Relaxed structures from a DFT study of an adlayer of atomic Al on Al/Ir-terminated IrAl(110)

They can include metastable forms and reference structures, such as a clean host or a free molecule. Learned potentials proposed many of the starting structures, and made any amorphous part.

A slab (Al33Ir32), relaxed in rev-vdW-DF2 with the first 32 atoms held:
65
Lattice="10.4141 0 0 -3.4714 9.8185 0 0 0 22.5" pbc="T T F"
Ir 0.868 1.227 6
Al 3.471 1.227 6
Ir 6.075 1.227 6
Al 8.678 1.227 6
Al 0 3.682 6
Ir 2.603 3.682 6
Al 5.207 3.682 6
Ir 7.81 3.682 6
Ir -0.868 6.136 6
Al 1.736 6.136 6
Ir 4.339 6.136 6
Al 6.943 6.136 6
Al -1.736 8.591 6
Ir 0.868 8.591 6
Al 3.471 8.591 6
Ir 6.075 8.591 6
Al 0 0 8.126
Ir 2.603 0 8.126
Al 5.207 0 8.126
Ir 7.81 0 8.126
Ir -0.868 2.455 8.126
Al 1.736 2.455 8.126
Ir 4.339 2.455 8.126
Al 6.943 2.455 8.126
Al -1.736 4.909 8.126
Ir 0.868 4.909 8.126
Al 3.471 4.909 8.126
Ir 6.075 4.909 8.126
Ir -2.603 7.364 8.126
Al 0 7.364 8.126
Ir 2.603 7.364 8.126
Al 5.207 7.364 8.126
Ir 0.847 1.248 10.216
Ir 6.096 1.207 10.216
Ir 2.603 3.682 10.197
Ir 7.837 3.669 10.216
Ir -0.868 6.135 10.197
Ir 4.339 6.137 10.197
Ir 0.869 8.591 10.197
Ir 6.048 8.604 10.216
Al 3.471 1.227 10.268
Al 8.678 1.227 10.301
Al 0.018 3.707 10.267
Al 5.204 3.684 10.274
Al 1.736 6.136 10.275
Al 6.943 6.136 10.268
Al -1.732 8.589 10.274
Al 3.454 8.566 10.267
Ir 2.624 0.006 12.276
Ir 4.319 2.449 12.276
Ir 0.876 4.92 12.289
Ir 6.074 4.93 12.276
Ir 7.812 7.342 12.276
Ir 2.596 7.352 12.289
Ir -0.852 2.476 12.367
Al 6.872 2.505 12.406
Al -3.399 9.768 12.406
Ir 4.324 9.797 12.367
Al 1.75 2.463 12.539
Al -1.732 4.925 12.54
Al 3.478 4.904 12.538
Al 5.204 7.348 12.539
Al -0.006 7.368 12.538
Al 1.723 9.81 12.54
Al 8.679 1.227 14.232

A slab (Al33Ir32), relaxed in rev-vdW-DF2 with the first 32 atoms held:
65
Lattice="10.4141 0 0 -3.4714 9.8185 0 0 0 22.5" pbc="T T F"
Ir 0.868 1.227 6
Al 3.471 1.227 6
Ir 6.075 1.227 6
Al 8.678 1.227 6
Al 0 3.682 6
Ir 2.603 3.682 6
Al 5.207 3.682 6
Ir 7.81 3.682 6
Ir -0.868 6.136 6
Al 1.736 6.136 6
Ir 4.339 6.136 6
Al 6.943 6.136 6
Al -1.736 8.591 6
Ir 0.868 8.591 6
Al 3.471 8.591 6
Ir 6.075 8.591 6
Al 0 0 8.126
Ir 2.603 0 8.126
Al 5.207 0 8.126
Ir 7.81 0 8.126
Ir -0.868 2.455 8.126
Al 1.736 2.455 8.126
Ir 4.339 2.455 8.126
Al 6.943 2.455 8.126
Al -1.736 4.909 8.126
Ir 0.868 4.909 8.126
Al 3.471 4.909 8.126
Ir 6.075 4.909 8.126
Ir -2.603 7.364 8.126
Al 0 7.364 8.126
Ir 2.603 7.364 8.126
Al 5.207 7.364 8.126
Ir 6.056 1.202 10.168
Ir 0.827 1.256 10.225
Ir 2.603 3.682 10.204
Ir 7.811 3.682 10.208
Ir 4.38 6.108 10.225
Ir -0.849 6.162 10.168
Ir 0.868 8.591 10.193
Ir 6.074 8.591 10.204
Al 3.448 1.224 10.264
Al 8.678 1.23 10.321
Al -0.003 3.681 10.321
Al 5.21 3.683 10.322
Al 1.759 6.14 10.264
Al 6.943 6.134 10.322
Al -1.74 8.614 10.264
Al 3.475 8.568 10.264
Ir 2.577 0.02 12.279
Al 6.806 2.264 12.305
Ir 4.269 2.413 12.285
Ir 0.936 4.95 12.285
Al -1.601 5.101 12.305
Ir 2.63 7.345 12.279
Ir -2.588 7.443 12.285
Ir 4.324 9.741 12.285
Ir 9.44 2.529 12.435
Ir 6.184 4.832 12.436
Al 10.387 0.057 12.54
Al 1.671 2.461 12.539
Al 3.535 4.902 12.538
Al 5.235 7.308 12.538
Al 0.042 7.424 12.55
Al 1.693 9.759 12.55
Al 7.812 3.681 14.154

A slab (Al38Ir32), relaxed in rev-vdW-DF2 with the first 32 atoms held:
70
Lattice="10.4141 0 0 -3.4714 9.8185 0 0 0 22.5" pbc="T T F"
Ir 0.868 1.227 6
Al 3.471 1.227 6
Ir 6.075 1.227 6
Al 8.678 1.227 6
Al 0 3.682 6
Ir 2.603 3.682 6
Al 5.207 3.682 6
Ir 7.81 3.682 6
Ir -0.868 6.136 6
Al 1.736 6.136 6
Ir 4.339 6.136 6
Al 6.943 6.136 6
Al -1.736 8.591 6
Ir 0.868 8.591 6
Al 3.471 8.591 6
Ir 6.075 8.591 6
Al 0 0 8.126
Ir 2.603 0 8.126
Al 5.207 0 8.126
Ir 7.81 0 8.126
Ir -0.868 2.455 8.126
Al 1.736 2.455 8.126
Ir 4.339 2.455 8.126
Al 6.943 2.455 8.126
Al -1.736 4.909 8.126
Ir 0.868 4.909 8.126
Al 3.471 4.909 8.126
Ir 6.075 4.909 8.126
Ir -2.603 7.364 8.126
Al 0 7.364 8.126
Ir 2.603 7.364 8.126
Al 5.207 7.364 8.126
Ir 0.879 1.232 10.244
Al 0.009 3.676 10.21
Ir 2.603 3.67 10.244
Ir 7.811 3.682 10.22
Ir -0.868 6.136 10.22
Ir 4.34 6.148 10.244
Al 6.934 6.142 10.21
Ir 6.064 8.586 10.243
Al 3.482 1.22 10.301
Ir 6.067 1.216 10.261
Al 8.671 1.215 10.265
Al 5.198 3.671 10.265
Al 1.744 6.147 10.265
Al -1.728 8.603 10.265
Ir 0.876 8.603 10.261
Al 3.461 8.599 10.301
Al -1.736 4.91 12.343
Al 0 0 12.355
Ir 7.843 0.063 12.435
Ir -0.824 2.499 12.363
Ir 4.388 2.506 12.435
Al 6.955 2.472 12.354
Ir 0.84 4.853 12.363
Al 3.471 4.909 12.355
Ir 6.103 4.965 12.364
Al -0.013 7.346 12.354
Ir 2.554 7.312 12.435
Ir 7.767 7.319 12.361
Ir -0.901 9.755 12.435
Al 1.814 2.399 12.467
Al 5.128 7.42 12.466
Al 5.207 0 12.591
Al 8.753 1.313 14.398
Al 5.262 3.78 14.398
Al 1.68 6.037 14.398
Al -1.811 8.504 14.397
Al -0.036 3.708 14.489
Al 6.98 6.114 14.489

A slab (Al38Ir32), relaxed in rev-vdW-DF2 with the first 32 atoms held:
70
Lattice="10.4141 0 0 -3.4714 9.8185 0 0 0 22.5" pbc="T T F"
Ir 0.868 1.227 6
Al 3.471 1.227 6
Ir 6.075 1.227 6
Al 8.678 1.227 6
Al 0 3.682 6
Ir 2.603 3.682 6
Al 5.207 3.682 6
Ir 7.81 3.682 6
Ir -0.868 6.136 6
Al 1.736 6.136 6
Ir 4.339 6.136 6
Al 6.943 6.136 6
Al -1.736 8.591 6
Ir 0.868 8.591 6
Al 3.471 8.591 6
Ir 6.075 8.591 6
Al 0 0 8.126
Ir 2.603 0 8.126
Al 5.207 0 8.126
Ir 7.81 0 8.126
Ir -0.868 2.455 8.126
Al 1.736 2.455 8.126
Ir 4.339 2.455 8.126
Al 6.943 2.455 8.126
Al -1.736 4.909 8.126
Ir 0.868 4.909 8.126
Al 3.471 4.909 8.126
Ir 6.075 4.909 8.126
Ir -2.603 7.364 8.126
Al 0 7.364 8.126
Ir 2.603 7.364 8.126
Al 5.207 7.364 8.126
Ir 0.881 1.232 10.241
Al 0.016 3.671 10.214
Ir 2.603 3.668 10.243
Ir 7.806 3.678 10.205
Ir -0.864 6.141 10.204
Al 6.927 6.148 10.215
Ir 4.339 6.15 10.243
Ir 6.061 8.587 10.242
Al 3.476 1.222 10.303
Ir 6.065 1.213 10.252
Al 8.677 1.214 10.278
Al 5.195 3.676 10.278
Al 1.748 6.142 10.278
Al -1.734 8.605 10.277
Ir 0.878 8.605 10.252
Al 3.467 8.596 10.303
Al 6.95 2.465 12.33
Al -1.736 4.91 12.258
Al -0.007 7.353 12.331
Al 0 0.001 12.37
Ir 7.838 0.054 12.438
Ir -0.813 2.495 12.362
Ir 4.378 2.494 12.435
Ir 0.849 4.844 12.368
Al 3.471 4.909 12.37
Ir 6.093 4.974 12.37
Ir 2.565 7.324 12.435
Ir 7.756 7.325 12.363
Ir -0.895 9.765 12.436
Al 1.793 2.41 12.539
Al 5.15 7.408 12.539
Al 5.208 0 12.604
Al 8.715 1.356 14.381
Al 5.309 3.746 14.379
Al 1.633 6.069 14.378
Al -1.768 8.466 14.381
Al -0.585 4.096 14.505
Al 7.526 5.725 14.507

A slab (Al38Ir32), relaxed in rev-vdW-DF2 with the first 32 atoms held:
70
Lattice="10.4141 0 0 -3.4714 9.8185 0 0 0 22.5" pbc="T T F"
Ir 0.868 1.227 6
Al 3.471 1.227 6
Ir 6.075 1.227 6
Al 8.678 1.227 6
Al 0 3.682 6
Ir 2.603 3.682 6
Al 5.207 3.682 6
Ir 7.81 3.682 6
Ir -0.868 6.136 6
Al 1.736 6.136 6
Ir 4.339 6.136 6
Al 6.943 6.136 6
Al -1.736 8.591 6
Ir 0.868 8.591 6
Al 3.471 8.591 6
Ir 6.075 8.591 6
Al 0 0 8.126
Ir 2.603 0 8.126
Al 5.207 0 8.126
Ir 7.81 0 8.126
Ir -0.868 2.455 8.126
Al 1.736 2.455 8.126
Ir 4.339 2.455 8.126
Al 6.943 2.455 8.126
Al -1.736 4.909 8.126
Ir 0.868 4.909 8.126
Al 3.471 4.909 8.126
Ir 6.075 4.909 8.126
Ir -2.603 7.364 8.126
Al 0 7.364 8.126
Ir 2.603 7.364 8.126
Al 5.207 7.364 8.126
Ir 0.891 1.205 10.233
Ir 6.072 1.24 10.236
Ir 2.596 3.675 10.223
Al 5.218 3.683 10.235
Ir 7.783 3.699 10.228
Ir -0.875 6.143 10.247
Ir 4.344 6.132 10.216
Ir 0.862 8.586 10.236
Ir 6.091 8.601 10.234
Al 3.459 1.217 10.271
Al 8.695 1.24 10.264
Al -0.02 3.666 10.268
Al 1.711 6.131 10.259
Al 6.958 6.136 10.284
Al -1.734 8.597 10.292
Al 3.477 8.611 10.256
Ir 9.537 2.435 12.292
Al 3.464 4.904 12.315
Al 5.207 7.37 12.304
Ir 2.634 0.064 12.426
Ir 4.363 2.48 12.359
Ir 0.871 4.946 12.374
Ir 6.064 4.862 12.434
Ir 7.787 7.332 12.408
Ir 2.596 7.361 12.374
Al 1.752 9.808 12.366
Ir 4.335 9.799 12.378
Al 7.001 2.416 12.491
Al 1.665 2.5 12.455
Al -1.693 4.864 12.489
Al -0.053 7.404 12.485
Al -3.47 9.817 12.581
Al 3.57 1.24 14.393
Al 1.887 5.936 14.361
Al 6.757 6.327 14.384
Al 3.637 8.54 14.369
Al 4.935 3.736 14.467
Al 4.292 6.158 15.469

A slab (Al38Ir32), relaxed in rev-vdW-DF2 with the first 32 atoms held:
70
Lattice="10.4141 0 0 -3.4714 9.8185 0 0 0 22.5" pbc="T T F"
Ir 0.868 1.227 6
Al 3.471 1.227 6
Ir 6.075 1.227 6
Al 8.678 1.227 6
Al 0 3.682 6
Ir 2.603 3.682 6
Al 5.207 3.682 6
Ir 7.81 3.682 6
Ir -0.868 6.136 6
Al 1.736 6.136 6
Ir 4.339 6.136 6
Al 6.943 6.136 6
Al -1.736 8.591 6
Ir 0.868 8.591 6
Al 3.471 8.591 6
Ir 6.075 8.591 6
Al 0 0 8.126
Ir 2.603 0 8.126
Al 5.207 0 8.126
Ir 7.81 0 8.126
Ir -0.868 2.455 8.126
Al 1.736 2.455 8.126
Ir 4.339 2.455 8.126
Al 6.943 2.455 8.126
Al -1.736 4.909 8.126
Ir 0.868 4.909 8.126
Al 3.471 4.909 8.126
Ir 6.075 4.909 8.126
Ir -2.603 7.364 8.126
Al 0 7.364 8.126
Ir 2.603 7.364 8.126
Al 5.207 7.364 8.126
Ir 0.878 1.23 10.239
Al 0.021 3.68 10.24
Ir 7.811 3.683 10.204
Ir -0.877 6.123 10.207
Ir 4.338 6.147 10.239
Al 6.933 6.156 10.24
Ir 0.884 8.613 10.221
Al 3.476 1.226 10.305
Ir 6.068 1.217 10.257
Al 8.677 1.21 10.262
Ir 2.596 3.68 10.263
Al 5.191 3.674 10.262
Al 1.753 6.135 10.275
Al -1.743 8.607 10.275
Al 3.469 8.596 10.305
Ir 6.075 8.584 10.263
Al -0.009 7.351 12.18
Ir -0.834 2.477 12.344
Al 6.956 2.474 12.34
Ir 6.085 4.949 12.344
Al 8.667 4.894 12.329
Ir 7.852 0.064 12.43
Ir 4.385 2.515 12.43
Al 3.446 4.936 12.428
Ir 2.548 7.334 12.423
Al -3.438 9.804 12.428
Ir -0.878 9.756 12.423
Al 1.804 2.391 12.486
Ir 0.838 4.86 12.461
Ir 7.774 7.32 12.461
Al 5.125 7.407 12.485
Al 5.211 0.005 12.592
Al 8.706 1.347 14.4
Al 5.311 3.748 14.4
Al 1.2 6.547 14.399
Al -1.171 8.223 14.399
Al -0.149 3.648 14.488
Al 6.96 5.986 14.488

A slab (Al40Ir32), relaxed in rev-vdW-DF2 with the first 32 atoms held:
72
Lattice="10.4141 0 0 -3.4714 9.8185 0 0 0 22.5" pbc="T T F"
Ir 0.868 1.227 6
Al 3.471 1.227 6
Ir 6.075 1.227 6
Al 8.678 1.227 6
Al 0 3.682 6
Ir 2.603 3.682 6
Al 5.207 3.682 6
Ir 7.81 3.682 6
Ir -0.868 6.136 6
Al 1.736 6.136 6
Ir 4.339 6.136 6
Al 6.943 6.136 6
Al -1.736 8.591 6
Ir 0.868 8.591 6
Al 3.471 8.591 6
Ir 6.075 8.591 6
Al 0 0 8.126
Ir 2.603 0 8.126
Al 5.207 0 8.126
Ir 7.81 0 8.126
Ir -0.868 2.455 8.126
Al 1.736 2.455 8.126
Ir 4.339 2.455 8.126
Al 6.943 2.455 8.126
Al -1.736 4.909 8.126
Ir 0.868 4.909 8.126
Al 3.471 4.909 8.126
Ir 6.075 4.909 8.126
Ir -2.603 7.364 8.126
Al 0 7.364 8.126
Ir 2.603 7.364 8.126
Al 5.207 7.364 8.126
Ir 6.057 1.24 10.195
Ir 7.793 3.695 10.195
Ir -0.886 6.149 10.195
Ir 0.85 8.604 10.195
Ir 0.873 1.223 10.265
Al 3.449 1.243 10.281
Al 8.691 1.218 10.28
Al 0.013 3.673 10.28
Ir 2.609 3.678 10.265
Al 5.185 3.698 10.281
Al 1.748 6.128 10.28
Ir 4.345 6.133 10.265
Al 6.92 6.152 10.281
Al -1.758 8.607 10.281
Al 3.484 8.582 10.28
Ir 6.08 8.587 10.265
Al 5.198 0.006 12.258
Al 6.934 2.461 12.258
Al 8.669 4.915 12.258
Al -0.009 7.37 12.258
Ir 7.776 0.025 12.374
Ir 9.511 2.479 12.374
Ir 0.833 4.934 12.374
Ir 2.568 7.389 12.374
Ir 2.576 0.02 12.465
Al 10.348 0.047 12.528
Al 1.669 2.501 12.528
Ir 4.312 2.474 12.463
Ir 6.047 4.929 12.465
Al 3.405 4.956 12.528
Al 5.141 7.41 12.528
Ir 7.783 7.383 12.464
Al 6.664 0.812 14.501
Al 3.801 0.997 14.541
Al 8.398 3.266 14.5
Al 5.535 3.449 14.541
Al -0.28 5.72 14.501
Al 7.272 5.905 14.541
Al 1.454 8.176 14.5
Al -1.408 8.357 14.541

A slab (Al40Ir32), relaxed in rev-vdW-DF2 with the first 32 atoms held:
72
Lattice="10.4141 0 0 -3.4714 9.8185 0 0 0 22.5" pbc="T T F"
Ir 0.868 1.227 6
Al 3.471 1.227 6
Ir 6.075 1.227 6
Al 8.678 1.227 6
Al 0 3.682 6
Ir 2.603 3.682 6
Al 5.207 3.682 6
Ir 7.81 3.682 6
Ir -0.868 6.136 6
Al 1.736 6.136 6
Ir 4.339 6.136 6
Al 6.943 6.136 6
Al -1.736 8.591 6
Ir 0.868 8.591 6
Al 3.471 8.591 6
Ir 6.075 8.591 6
Al 0 0 8.126
Ir 2.603 0 8.126
Al 5.207 0 8.126
Ir 7.81 0 8.126
Ir -0.868 2.455 8.126
Al 1.736 2.455 8.126
Ir 4.339 2.455 8.126
Al 6.943 2.455 8.126
Al -1.736 4.909 8.126
Ir 0.868 4.909 8.126
Al 3.471 4.909 8.126
Ir 6.075 4.909 8.126
Ir -2.603 7.364 8.126
Al 0 7.364 8.126
Ir 2.603 7.364 8.126
Al 5.207 7.364 8.126
Ir 6.08 1.234 10.194
Al 8.703 1.21 10.237
Al 5.183 3.699 10.236
Ir 7.806 3.675 10.193
Ir -0.87 6.134 10.222
Ir 0.87 8.594 10.222
Ir 0.881 1.211 10.261
Al 3.46 1.238 10.286
Al 0.011 3.671 10.286
Ir 2.591 3.698 10.261
Al 1.739 6.134 10.298
Ir 4.319 6.143 10.261
Al 6.929 6.144 10.286
Al -1.738 8.593 10.298
Al 3.485 8.584 10.286
Ir 6.095 8.585 10.261
Al 5.254 0.066 12.289
Al 6.943 2.455 12.269
Al 8.632 4.843 12.289
Al 0.001 7.363 12.291
Ir 2.676 0.019 12.449
Ir 7.883 0.012 12.39
Ir 9.558 2.382 12.388
Ir 4.327 2.527 12.389
Ir 0.796 4.889 12.448
Ir 6.003 4.897 12.388
Ir 7.816 7.289 12.449
Ir 2.598 7.438 12.448
Al 1.736 2.454 12.455
Al 5.207 7.364 12.456
Al -3.392 9.763 12.55
Al 3.393 4.965 12.55
Al 3.422 8.872 14.449
Al 3.752 1.279 14.451
Al 8.09 1.647 14.514
Al 5.798 3.265 14.514
Al -0.281 3.631 14.451
Al 6.989 5.854 14.45
Al -0.756 6.296 14.633
Al 0.752 8.434 14.633

A slab (Al40Ir32), relaxed in rev-vdW-DF2 with the first 32 atoms held:
72
Lattice="10.4141 0 0 -3.4714 9.8185 0 0 0 22.5" pbc="T T F"
Ir 0.868 1.227 6
Al 3.471 1.227 6
Ir 6.075 1.227 6
Al 8.678 1.227 6
Al 0 3.682 6
Ir 2.603 3.682 6
Al 5.207 3.682 6
Ir 7.81 3.682 6
Ir -0.868 6.136 6
Al 1.736 6.136 6
Ir 4.339 6.136 6
Al 6.943 6.136 6
Al -1.736 8.591 6
Ir 0.868 8.591 6
Al 3.471 8.591 6
Ir 6.075 8.591 6
Al 0 0 8.126
Ir 2.603 0 8.126
Al 5.207 0 8.126
Ir 7.81 0 8.126
Ir -0.868 2.455 8.126
Al 1.736 2.455 8.126
Ir 4.339 2.455 8.126
Al 6.943 2.455 8.126
Al -1.736 4.909 8.126
Ir 0.868 4.909 8.126
Al 3.471 4.909 8.126
Ir 6.075 4.909 8.126
Ir -2.603 7.364 8.126
Al 0 7.364 8.126
Ir 2.603 7.364 8.126
Al 5.207 7.364 8.126
Ir 0.871 1.227 10.237
Al 8.671 1.21 10.244
Ir 6.043 1.257 10.226
Ir 2.612 3.673 10.243
Ir 7.796 3.68 10.246
Ir -0.863 6.138 10.223
Ir 4.351 6.139 10.244
Al -1.75 8.601 10.238
Ir 0.864 8.597 10.242
Ir 6.086 8.572 10.213
Al 3.47 1.233 10.274
Al 0.011 3.684 10.284
Al 5.22 3.678 10.299
Al 1.734 6.146 10.284
Al 6.929 6.128 10.264
Al 3.479 8.595 10.273
Ir 7.833 0.022 12.273
Al -1.723 4.907 12.331
Al 3.461 4.929 12.264
Ir 7.754 7.399 12.347
Ir 2.55 0.001 12.387
Al 5.299 0.001 12.355
Ir -0.854 2.464 12.36
Al 1.732 2.457 12.446
Al -0.028 7.354 12.361
Ir 2.567 7.36 12.444
Al 10.358 0.032 12.491
Ir 4.341 2.415 12.499
Al 6.987 2.427 12.529
Ir 0.865 4.937 12.475
Ir 6.101 4.912 12.505
Al 5.151 7.415 12.488
Al 4.605 4.058 14.45
Al -1.51 8.395 14.444
Al 3.777 0.866 14.48
Al -0.286 3.526 14.451
Al 7.289 6.093 14.462
Al 2.422 5.655 14.588
Al 1.447 8.194 14.659
Al -0.217 6.055 14.942

A slab (Al40Ir32), relaxed in rev-vdW-DF2 with the first 32 atoms held:
72
Lattice="10.4141 0 0 -3.4714 9.8185 0 0 0 22.5" pbc="T T F"
Ir 0.868 1.227 6
Al 3.471 1.227 6
Ir 6.075 1.227 6
Al 8.678 1.227 6
Al 0 3.682 6
Ir 2.603 3.682 6
Al 5.207 3.682 6
Ir 7.81 3.682 6
Ir -0.868 6.136 6
Al 1.736 6.136 6
Ir 4.339 6.136 6
Al 6.943 6.136 6
Al -1.736 8.591 6
Ir 0.868 8.591 6
Al 3.471 8.591 6
Ir 6.075 8.591 6
Al 0 0 8.126
Ir 2.603 0 8.126
Al 5.207 0 8.126
Ir 7.81 0 8.126
Ir -0.868 2.455 8.126
Al 1.736 2.455 8.126
Ir 4.339 2.455 8.126
Al 6.943 2.455 8.126
Al -1.736 4.909 8.126
Ir 0.868 4.909 8.126
Al 3.471 4.909 8.126
Ir 6.075 4.909 8.126
Ir -2.603 7.364 8.126
Al 0 7.364 8.126
Ir 2.603 7.364 8.126
Al 5.207 7.364 8.126
Ir 6.08 1.235 10.205
Al 8.694 1.216 10.228
Al 5.191 3.694 10.229
Ir 7.806 3.675 10.205
Ir -0.869 6.136 10.231
Ir 0.869 8.592 10.231
Ir 0.878 1.215 10.266
Al 3.46 1.231 10.273
Al 0.012 3.678 10.273
Ir 2.593 3.694 10.267
Al 1.734 6.138 10.294
Ir 4.324 6.142 10.267
Al 6.935 6.146 10.273
Al -1.734 8.59 10.294
Al 3.48 8.581 10.273
Ir 6.09 8.585 10.266
Al 5.257 0.07 12.303
Al 6.943 2.455 12.331
Al 8.63 4.841 12.303
Al 0 7.364 12.298
Ir 7.864 0.031 12.388
Ir 9.536 2.396 12.389
Al 1.736 2.454 12.45
Ir 4.349 2.512 12.389
Ir 6.022 4.878 12.389
Al 5.207 7.364 12.45
Ir 2.684 0.029 12.455
Ir 0.786 4.879 12.456
Al 3.374 4.979 12.467
Ir 7.808 7.275 12.456
Ir 2.605 7.453 12.457
Al -3.373 9.749 12.467
Al 8.705 1.207 14.507
Al 3.756 1.272 14.47
Al -0.281 3.635 14.469
Al 5.181 3.701 14.507
Al 6.993 5.855 14.47
Al 3.423 8.873 14.47
Al -0.757 6.29 14.654
Al 0.759 8.437 14.651

A slab (Al42Ir32), relaxed in rev-vdW-DF2 with the first 32 atoms held:
74
Lattice="10.4141 0 0 -3.4714 9.8185 0 0 0 22.5" pbc="T T F"
Ir 0.868 1.227 6
Al 3.471 1.227 6
Ir 6.075 1.227 6
Al 8.678 1.227 6
Al 0 3.682 6
Ir 2.603 3.682 6
Al 5.207 3.682 6
Ir 7.81 3.682 6
Ir -0.868 6.136 6
Al 1.736 6.136 6
Ir 4.339 6.136 6
Al 6.943 6.136 6
Al -1.736 8.591 6
Ir 0.868 8.591 6
Al 3.471 8.591 6
Ir 6.075 8.591 6
Al 0 0 8.126
Ir 2.603 0 8.126
Al 5.207 0 8.126
Ir 7.81 0 8.126
Ir -0.868 2.455 8.126
Al 1.736 2.455 8.126
Ir 4.339 2.455 8.126
Al 6.943 2.455 8.126
Al -1.736 4.909 8.126
Ir 0.868 4.909 8.126
Al 3.471 4.909 8.126
Ir 6.075 4.909 8.126
Ir -2.603 7.364 8.126
Al 0 7.364 8.126
Ir 2.603 7.364 8.126
Al 5.207 7.364 8.126
Ir 0.869 1.227 10.236
Ir 7.809 3.682 10.236
Ir -0.864 6.133 10.245
Ir 4.34 6.135 10.236
Al 6.944 6.138 10.231
Al -1.737 8.59 10.231
Ir 0.867 8.592 10.236
Ir 6.071 8.594 10.245
Al 3.476 1.233 10.271
Ir 6.079 1.224 10.278
Al 8.671 1.222 10.261
Al 0.007 3.687 10.261
Ir 2.599 3.685 10.278
Al 5.203 3.676 10.272
Al 1.733 6.128 10.261
Al 3.474 8.6 10.261
Al 10.378 0.008 12.389
Al 1.745 2.4 12.403
Ir -0.868 2.455 12.377
Al 6.933 2.51 12.404
Al -1.699 4.901 12.39
Al 3.526 4.919 12.403
Ir 6.105 4.953 12.392
Al 0.02 7.332 12.39
Ir -2.603 7.364 12.398
Ir 2.603 7.364 12.377
Al 5.187 7.395 12.389
Ir -0.898 9.775 12.392
Al 1.681 9.809 12.404
Ir 7.792 0.013 12.498
Ir 4.339 2.455 12.471
Ir 0.887 4.896 12.498
Al 8.515 1.563 14.532
Al 0.163 3.345 14.532
Al 2.108 6.095 14.532
Al 7.003 6.224 14.495
Al -1.797 8.505 14.495
Al 3.101 8.634 14.532
Al 3.227 0.881 14.632
Al 5.453 4.027 14.632
Al 5.821 1.407 14.947
Al 2.858 3.502 14.945

A slab (Al42Ir32), relaxed in rev-vdW-DF2 with the first 32 atoms held:
74
Lattice="10.4141 0 0 -3.4714 9.8185 0 0 0 22.5" pbc="T T F"
Ir 0.868 1.227 6
Al 3.471 1.227 6
Ir 6.075 1.227 6
Al 8.678 1.227 6
Al 0 3.682 6
Ir 2.603 3.682 6
Al 5.207 3.682 6
Ir 7.81 3.682 6
Ir -0.868 6.136 6
Al 1.736 6.136 6
Ir 4.339 6.136 6
Al 6.943 6.136 6
Al -1.736 8.591 6
Ir 0.868 8.591 6
Al 3.471 8.591 6
Ir 6.075 8.591 6
Al 0 0 8.126
Ir 2.603 0 8.126
Al 5.207 0 8.126
Ir 7.81 0 8.126
Ir -0.868 2.455 8.126
Al 1.736 2.455 8.126
Ir 4.339 2.455 8.126
Al 6.943 2.455 8.126
Al -1.736 4.909 8.126
Ir 0.868 4.909 8.126
Al 3.471 4.909 8.126
Ir 6.075 4.909 8.126
Ir -2.603 7.364 8.126
Al 0 7.364 8.126
Ir 2.603 7.364 8.126
Al 5.207 7.364 8.126
Al 3.453 1.217 10.249
Ir 6.074 1.24 10.224
Ir 2.592 3.673 10.217
Al 5.215 3.705 10.241
Al 1.717 6.127 10.249
Ir 4.339 6.15 10.224
Ir 0.856 8.582 10.217
Al 3.479 8.614 10.241
Ir 0.861 1.228 10.258
Al 8.686 1.23 10.29
Al 0.003 3.667 10.296
Ir 7.821 3.686 10.26
Ir -0.875 6.137 10.258
Al 6.95 6.139 10.29
Al -1.733 8.576 10.296
Ir 6.085 8.595 10.26
Ir 4.326 2.483 12.335
Al 3.48 4.879 12.33
Ir 2.59 7.392 12.335
Al 1.745 9.788 12.33
Ir 7.76 0.026 12.433
Ir 2.669 0.05 12.394
Al 6.914 2.452 12.369
Al -1.644 4.885 12.39
Ir 6.024 4.935 12.433
Ir 0.933 4.96 12.394
Al 5.179 7.361 12.369
Al -3.379 9.794 12.39
Ir 9.51 2.396 12.477
Al 1.698 2.488 12.493
Ir 7.775 7.305 12.477
Al -0.038 7.397 12.493
Al 3.745 1.089 14.375
Al 2.009 5.999 14.375
Al 5.356 3.446 14.472
Al 3.62 8.355 14.472
Al 9.208 0.762 14.618
Al 7.472 5.671 14.618
Al 8.373 3.222 14.693
Al 6.637 8.132 14.693
Al 6.551 1.085 14.972
Al 4.815 5.994 14.972

A slab (Al42Ir32), relaxed in rev-vdW-DF2 with the first 32 atoms held:
74
Lattice="10.4141 0 0 -3.4714 9.8185 0 0 0 22.5" pbc="T T F"
Ir 0.868 1.227 6
Al 3.471 1.227 6
Ir 6.075 1.227 6
Al 8.678 1.227 6
Al 0 3.682 6
Ir 2.603 3.682 6
Al 5.207 3.682 6
Ir 7.81 3.682 6
Ir -0.868 6.136 6
Al 1.736 6.136 6
Ir 4.339 6.136 6
Al 6.943 6.136 6
Al -1.736 8.591 6
Ir 0.868 8.591 6
Al 3.471 8.591 6
Ir 6.075 8.591 6
Al 0 0 8.126
Ir 2.603 0 8.126
Al 5.207 0 8.126
Ir 7.81 0 8.126
Ir -0.868 2.455 8.126
Al 1.736 2.455 8.126
Ir 4.339 2.455 8.126
Al 6.943 2.455 8.126
Al -1.736 4.909 8.126
Ir 0.868 4.909 8.126
Al 3.471 4.909 8.126
Ir 6.075 4.909 8.126
Ir -2.603 7.364 8.126
Al 0 7.364 8.126
Ir 2.603 7.364 8.126
Al 5.207 7.364 8.126
Ir 0.865 1.234 10.223
Al 3.479 1.221 10.227
Ir 2.6 3.679 10.218
Al 1.723 6.131 10.241
Ir 4.333 6.13 10.232
Ir 0.877 8.579 10.241
Ir 6.074 8.6 10.241
Ir 6.089 1.225 10.271
Al 8.673 1.233 10.279
Al -0.008 3.69 10.251
Al 5.223 3.685 10.282
Ir 7.809 3.688 10.262
Ir -0.88 6.138 10.267
Al 6.944 6.135 10.29
Al -1.739 8.578 10.272
Al 3.478 8.597 10.268
Al 5.216 7.348 12.298
Ir 2.641 0.01 12.362
Al 0.031 0.079 12.352
Al 1.762 2.445 12.365
Ir 4.332 2.407 12.398
Ir -0.848 2.497 12.423
Al 3.45 4.826 12.351
Ir 0.857 4.911 12.411
Ir 2.606 7.32 12.398
Al -0.01 7.357 12.438
Al 1.775 9.774 12.39
Al 6.976 2.467 12.455
Ir 6.02 4.903 12.453
Al 8.606 4.972 12.463
Ir -2.605 7.448 12.457
Ir 4.363 9.795 12.488
Al 3.689 0.952 14.493
Al 5.244 3.466 14.509
Al 0.066 3.735 14.513
Al 1.939 5.857 14.53
Al -1.765 8.887 14.504
Al 8.947 1.386 14.612
Al 3.146 8.396 14.597
Al 6.002 8.514 14.639
Al 4.751 6.033 14.662
Al 6.374 1.111 15.187
